Relaxed surfaces of Ta3AlN (Cmcm)

Miller indices refer to the conventional cell with roughly a = 3.2 Å, b = 10.9 Å, c = 8.5 Å. A slab's termination, or an adsorbate's site, needn't be the most stable one. Unless it was free, the lattice is the bulk crystal's, which may come from another functional.

A (001) slab (2 Al, 2 N and 6 Ta atoms), relaxed in r2SCAN with the first 5 atoms held:
10
Lattice="3.1846 0 0 1.5923 5.3791 0 0 0 21.5837" pbc="T T F"
Al 3.185 2.754 9.924
Ta 1.592 4.927 9.924
Ta 1.592 1.45 11.66
N 0 0 12.029
Ta 3.185 3.929 12.398
Ta 3.185 4.011 7.593
N 3.185 0.035 7.662
Ta 1.592 1.457 8.177
Ta 3.185 0.677 13.956
Al 1.592 2.816 14.377

A (001) slab (2 Al, 2 N and 6 Ta atoms), relaxed in r2SCAN with the first 5 atoms held:
10
Lattice="3.1846 0 0 1.5923 5.3791 0 0 0 21.5837" pbc="T T F"
Ta 3.185 4.011 6.343
N 3.185 0.035 6.412
Ta 1.592 1.457 6.927
Al 3.185 2.754 8.674
Ta 1.592 4.927 8.674
Ta 1.592 1.441 10.374
N 1.594 5.324 10.732
Ta 3.189 3.833 11.198
Ta 3.189 0.581 12.67
Al 1.597 2.71 13.14

A (001) slab (2 Al, 2 N and 6 Ta atoms), relaxed in r2SCAN with the first 5 atoms held:
10
Lattice="3.1846 0 0 1.5923 5.3791 0 0 0 21.5837" pbc="T T F"
Al 1.592 2.816 5.957
Ta 3.185 0.677 6.378
Ta 3.185 3.929 7.936
N 0 0 8.305
Ta 1.592 1.45 8.674
Al 3.185 2.778 10.392
Ta 1.592 5.019 10.42
Ta 1.592 1.528 12.178
N 3.185 0.102 12.686
Ta 3.185 4.081 12.731

A (001) slab with F added as an adsorbate (6 Al, 1 F, 6 N and 18 Ta atoms), relaxed in r2SCAN with the first 15 atoms held:
31
Lattice="4.7769 5.3791 0 -4.7769 5.3791 0 0 0 21.5837" pbc="T T F"
Ta -3.184 4.011 6.343
Ta 0 4.011 6.343
Ta 3.185 4.011 6.343
N 0 0.035 6.412
N -1.592 5.414 6.412
N 1.592 5.414 6.412
Ta -3.185 6.836 6.927
Ta -0.001 6.836 6.927
Ta 3.184 6.836 6.927
Al 0 2.754 8.674
Ta -1.592 4.927 8.674
Ta 1.592 4.927 8.674
Al -1.592 8.133 8.674
Al 1.592 8.133 8.674
Ta 0 10.306 8.674
Ta -3.185 6.812 10.323
Ta -0.002 6.805 10.38
Ta 3.187 6.805 10.38
N -1.579 5.318 10.748
N -0.014 10.698 10.748
N 1.592 5.339 10.762
Ta -3.185 3.84 11.19
Ta -0.012 3.824 11.179
Ta 3.198 3.825 11.179
Ta 0.124 0.653 12.661
Ta -1.718 6.032 12.661
Ta 1.594 5.737 12.793
Al -1.63 2.64 13.114
Al 0.038 8.016 13.114
Al 1.593 2.912 13.322
F 1.593 4.42 14.437

A (001) slab with F added as an adsorbate (6 Al, 1 F, 6 N and 18 Ta atoms), relaxed in r2SCAN with the first 15 atoms held:
31
Lattice="4.7769 5.3791 0 -4.7769 5.3791 0 0 0 21.5837" pbc="T T F"
Al -1.592 2.816 5.957
Al 1.592 2.816 5.957
Al 0 8.195 5.957
Ta 0.001 0.677 6.378
Ta -1.592 6.056 6.378
Ta 1.593 6.056 6.378
Ta -3.185 3.929 7.936
Ta 0 3.929 7.936
Ta 3.185 3.929 7.936
N 0 0 8.305
N -1.592 5.379 8.305
N 1.592 5.379 8.305
Ta -3.185 6.829 8.674
Ta 0 6.829 8.674
Ta 3.185 6.829 8.674
Al -0.017 2.772 10.381
Ta 1.585 4.999 10.424
Ta -1.592 5.058 10.431
Al -1.592 8.169 10.434
Al 1.609 8.151 10.381
Ta 0.008 10.378 10.425
Ta 3.184 6.822 12.14
Ta -3.219 6.905 12.186
Ta 0.034 6.905 12.186
N 0.011 0.07 12.659
Ta -3.178 4.073 12.683
Ta -0.005 4.074 12.682
N 1.581 5.449 12.659
N -1.592 5.505 12.718
Ta 3.185 4.045 13.033
F 3.185 4.009 14.908

A (001) slab with F added as an adsorbate (6 Al, 1 F, 6 N and 18 Ta atoms), relaxed in r2SCAN with the first 15 atoms held:
31
Lattice="4.7769 5.3791 0 -4.7769 5.3791 0 0 0 21.5837" pbc="T T F"
Al -1.592 2.816 5.957
Al 1.592 2.816 5.957
Al 0 8.195 5.957
Ta 0.001 0.677 6.378
Ta -1.592 6.056 6.378
Ta 1.593 6.056 6.378
Ta -3.185 3.929 7.936
Ta 0 3.929 7.936
Ta 3.185 3.929 7.936
N 0 0 8.305
N -1.592 5.379 8.305
N 1.592 5.379 8.305
Ta -3.185 6.829 8.674
Ta 0 6.829 8.674
Ta 3.185 6.829 8.674
Al 0.001 2.768 10.397
Ta -1.592 4.995 10.433
Ta 1.592 4.99 10.415
Al -1.592 8.147 10.364
Al 1.591 8.147 10.397
Ta 0 10.369 10.415
Ta 3.185 6.786 12.068
Ta -3.147 6.864 12.13
Ta -0.038 6.864 12.13
N 0.023 0.057 12.681
Ta 3.184 4.024 12.702
Ta -3.22 4.058 12.748
Ta 0.035 4.058 12.749
N 1.569 5.436 12.681
N -1.592 5.466 12.706
F -1.593 2.924 13.797
